Relaxed structures from a DFT study of H2O adsorbed on Mo(321)

They can include metastable forms and reference structures, such as a clean host or a free molecule. Learned potentials proposed many of the starting structures, and made any amorphous part.

A slab (H2Mo66O), relaxed in rev-vdW-DF2 with the first 30 atoms held:
69
Lattice="9.9571 0 0 -1.9914 11.1768 0 0 0 25" pbc="T T F"
Mo 0 0 6
Mo 7.966 1.863 6
Mo 5.974 3.726 6
Mo 3.983 5.588 6
Mo 1.991 7.451 6
Mo 0 9.314 6
Mo 2.987 0.532 6.841
Mo 0.996 2.395 6.841
Mo 8.961 4.258 6.841
Mo 6.97 6.121 6.841
Mo 4.978 7.983 6.841
Mo 2.987 9.846 6.841
Mo 5.974 1.065 7.683
Mo 3.983 2.927 7.683
Mo 1.991 4.79 7.683
Mo 0 6.653 7.683
Mo 7.966 8.516 7.683
Mo 5.974 10.379 7.683
Mo 8.961 1.597 8.525
Mo 6.97 3.46 8.525
Mo 4.978 5.322 8.525
Mo 2.987 7.185 8.525
Mo 0.996 9.048 8.525
Mo -0.996 10.911 8.525
Mo 3.983 0.266 9.366
Mo 1.991 2.129 9.366
Mo 0 3.992 9.366
Mo 7.966 5.854 9.366
Mo 5.974 7.717 9.366
Mo 3.983 9.58 9.366
Mo 6.989 0.786 10.216
Mo 5.001 2.65 10.215
Mo 3.009 4.515 10.215
Mo 1.017 6.38 10.219
Mo -0.973 8.24 10.216
Mo 6.991 10.102 10.217
Mo 0.04 1.3 11.067
Mo 8.004 3.163 11.07
Mo 6.014 5.029 11.068
Mo 4.021 6.892 11.069
Mo 2.035 8.757 11.072
Mo 0.042 10.617 11.072
Mo 3.018 1.845 11.898
Mo 1.035 3.704 11.904
Mo -0.961 5.568 11.906
Mo 7.01 7.426 11.903
Mo 5.007 9.292 11.91
Mo 3.03 11.153 11.904
Mo 7.986 0.507 12.778
Mo 5.992 2.38 12.765
Mo 4.01 4.247 12.772
Mo 2.018 6.107 12.77
Mo 0.032 7.97 12.774
Mo 7.995 9.824 12.775
Mo 0.957 1.083 13.482
Mo 8.932 2.944 13.479
Mo 6.942 4.805 13.492
Mo 4.951 6.661 13.481
Mo 2.965 8.553 13.493
Mo 0.989 10.398 13.481
Mo 3.929 1.593 14.193
Mo 1.961 3.439 14.222
Mo -0.023 5.296 14.221
Mo 7.947 7.151 14.225
Mo 5.956 9.007 14.22
Mo 4.049 10.887 14.291
H 6.761 1.794 15.697
O 6.574 0.933 16.156
H 7.446 0.63 16.483

A slab (H2Mo66O), relaxed in rev-vdW-DF2 with the first 30 atoms held:
69
Lattice="9.9571 0 0 -1.9914 11.1768 0 0 0 25" pbc="T T F"
Mo 0 0 6
Mo 7.966 1.863 6
Mo 5.974 3.726 6
Mo 3.983 5.588 6
Mo 1.991 7.451 6
Mo 0 9.314 6
Mo 2.987 0.532 6.841
Mo 0.996 2.395 6.841
Mo 8.961 4.258 6.841
Mo 6.97 6.121 6.841
Mo 4.978 7.983 6.841
Mo 2.987 9.846 6.841
Mo 5.974 1.065 7.683
Mo 3.983 2.927 7.683
Mo 1.991 4.79 7.683
Mo 0 6.653 7.683
Mo 7.966 8.516 7.683
Mo 5.974 10.379 7.683
Mo 8.961 1.597 8.525
Mo 6.97 3.46 8.525
Mo 4.978 5.322 8.525
Mo 2.987 7.185 8.525
Mo 0.996 9.048 8.525
Mo -0.996 10.911 8.525
Mo 3.983 0.266 9.366
Mo 1.991 2.129 9.366
Mo 0 3.992 9.366
Mo 7.966 5.854 9.366
Mo 5.974 7.717 9.366
Mo 3.983 9.58 9.366
Mo 6.993 0.788 10.217
Mo 5.001 2.653 10.215
Mo 3.009 4.516 10.218
Mo 1.018 6.378 10.214
Mo -0.975 8.241 10.217
Mo 6.989 10.101 10.217
Mo 0.038 1.298 11.073
Mo 8.005 3.164 11.069
Mo 6.014 5.03 11.068
Mo 4.024 6.894 11.07
Mo 2.031 8.755 11.068
Mo 0.039 10.616 11.068
Mo 3.025 1.841 11.907
Mo 1.03 3.705 11.905
Mo -0.955 5.564 11.901
Mo 7.004 7.439 11.906
Mo 5.018 9.291 11.901
Mo 3.018 11.159 11.9
Mo 7.992 0.501 12.767
Mo 6.004 2.382 12.772
Mo 4.009 4.24 12.771
Mo 2.026 6.109 12.776
Mo 0.033 7.966 12.771
Mo 7.987 9.823 12.788
Mo 0.964 1.085 13.484
Mo 8.93 2.943 13.482
Mo 6.941 4.806 13.48
Mo 4.962 6.69 13.487
Mo 2.963 8.54 13.479
Mo 0.962 10.399 13.483
Mo 3.959 1.575 14.226
Mo 1.969 3.437 14.219
Mo -0.019 5.295 14.223
Mo 7.956 7.151 14.216
Mo 3.934 10.909 14.192
Mo 5.994 8.977 14.299
H 4.619 8.782 16.603
O 5.554 9.074 16.555
H 6.078 8.386 17.012

A slab (H2Mo66O), relaxed in rev-vdW-DF2 with the first 30 atoms held:
69
Lattice="9.9571 0 0 -1.9914 11.1768 0 0 0 25" pbc="T T F"
Mo 0 0 6
Mo 7.966 1.863 6
Mo 5.974 3.726 6
Mo 3.983 5.588 6
Mo 1.991 7.451 6
Mo 0 9.314 6
Mo 2.987 0.532 6.841
Mo 0.996 2.395 6.841
Mo 8.961 4.258 6.841
Mo 6.97 6.121 6.841
Mo 4.978 7.983 6.841
Mo 2.987 9.846 6.841
Mo 5.974 1.065 7.683
Mo 3.983 2.927 7.683
Mo 1.991 4.79 7.683
Mo 0 6.653 7.683
Mo 7.966 8.516 7.683
Mo 5.974 10.379 7.683
Mo 8.961 1.597 8.525
Mo 6.97 3.46 8.525
Mo 4.978 5.322 8.525
Mo 2.987 7.185 8.525
Mo 0.996 9.048 8.525
Mo -0.996 10.911 8.525
Mo 3.983 0.266 9.366
Mo 1.991 2.129 9.366
Mo 0 3.992 9.366
Mo 7.966 5.854 9.366
Mo 5.974 7.717 9.366
Mo 3.983 9.58 9.366
Mo 6.989 0.786 10.216
Mo 5.001 2.65 10.215
Mo 3.009 4.515 10.215
Mo 1.017 6.38 10.219
Mo -0.973 8.24 10.216
Mo 6.992 10.102 10.217
Mo 0.04 1.3 11.067
Mo 8.004 3.163 11.07
Mo 6.014 5.029 11.068
Mo 4.021 6.893 11.069
Mo 2.035 8.757 11.072
Mo 0.042 10.617 11.072
Mo 3.018 1.845 11.898
Mo 1.035 3.704 11.904
Mo -0.961 5.568 11.906
Mo 7.01 7.426 11.903
Mo 5.007 9.293 11.91
Mo 3.029 11.152 11.904
Mo 7.986 0.507 12.779
Mo 5.992 2.38 12.765
Mo 4.011 4.247 12.772
Mo 2.018 6.107 12.77
Mo 0.032 7.97 12.773
Mo 7.995 9.824 12.774
Mo 0.957 1.083 13.482
Mo 8.931 2.944 13.479
Mo 6.942 4.805 13.492
Mo 4.951 6.662 13.481
Mo 2.966 8.553 13.493
Mo 0.989 10.398 13.481
Mo 3.928 1.593 14.194
Mo 1.961 3.439 14.222
Mo -0.023 5.296 14.221
Mo 7.947 7.151 14.225
Mo 5.957 9.008 14.221
Mo 4.048 10.885 14.291
H 6.766 1.785 15.701
O 6.55 0.932 16.163
H 7.403 0.618 16.527

A slab (H2Mo66O), relaxed in rev-vdW-DF2 with the first 30 atoms held:
69
Lattice="9.9571 0 0 -1.9914 11.1768 0 0 0 25" pbc="T T F"
Mo 0 0 6
Mo 7.966 1.863 6
Mo 5.974 3.726 6
Mo 3.983 5.588 6
Mo 1.991 7.451 6
Mo 0 9.314 6
Mo 2.987 0.532 6.841
Mo 0.996 2.395 6.841
Mo 8.961 4.258 6.841
Mo 6.97 6.121 6.841
Mo 4.978 7.983 6.841
Mo 2.987 9.846 6.841
Mo 5.974 1.065 7.683
Mo 3.983 2.927 7.683
Mo 1.991 4.79 7.683
Mo 0 6.653 7.683
Mo 7.966 8.516 7.683
Mo 5.974 10.379 7.683
Mo 8.961 1.597 8.525
Mo 6.97 3.46 8.525
Mo 4.978 5.322 8.525
Mo 2.987 7.185 8.525
Mo 0.996 9.048 8.525
Mo -0.996 10.911 8.525
Mo 3.983 0.266 9.366
Mo 1.991 2.129 9.366
Mo 0 3.992 9.366
Mo 7.966 5.854 9.366
Mo 5.974 7.717 9.366
Mo 3.983 9.58 9.366
Mo 6.993 0.789 10.216
Mo 5 2.651 10.217
Mo 3.006 4.511 10.216
Mo 1.018 6.376 10.215
Mo -0.974 8.241 10.215
Mo 6.992 10.106 10.219
Mo 0.043 1.306 11.072
Mo 8.007 3.166 11.072
Mo 6.015 5.026 11.067
Mo 4.021 6.889 11.07
Mo 2.031 8.755 11.068
Mo 0.038 10.618 11.069
Mo 3.015 1.841 11.91
Mo 1.038 3.702 11.904
Mo -0.965 5.57 11.898
Mo 7.009 7.43 11.904
Mo 5.013 9.293 11.906
Mo 3.027 11.151 11.903
Mo 7.998 0.519 12.773
Mo 6.004 2.373 12.775
Mo 4.003 4.233 12.778
Mo 2.009 6.105 12.765
Mo 0.027 7.973 12.772
Mo 7.992 9.832 12.77
Mo 0.974 1.102 13.493
Mo 8.954 2.946 13.481
Mo 6.931 4.808 13.482
Mo 4.949 6.67 13.479
Mo 2.959 8.531 13.492
Mo 0.968 10.387 13.481
Mo 3.965 1.556 14.22
Mo -0.055 5.318 14.194
Mo 7.936 7.164 14.222
Mo 5.951 9.022 14.221
Mo 3.965 10.877 14.225
Mo 2.057 3.433 14.291
H 2.775 5.513 15.704
O 2.578 4.653 16.161
H 3.444 4.346 16.5
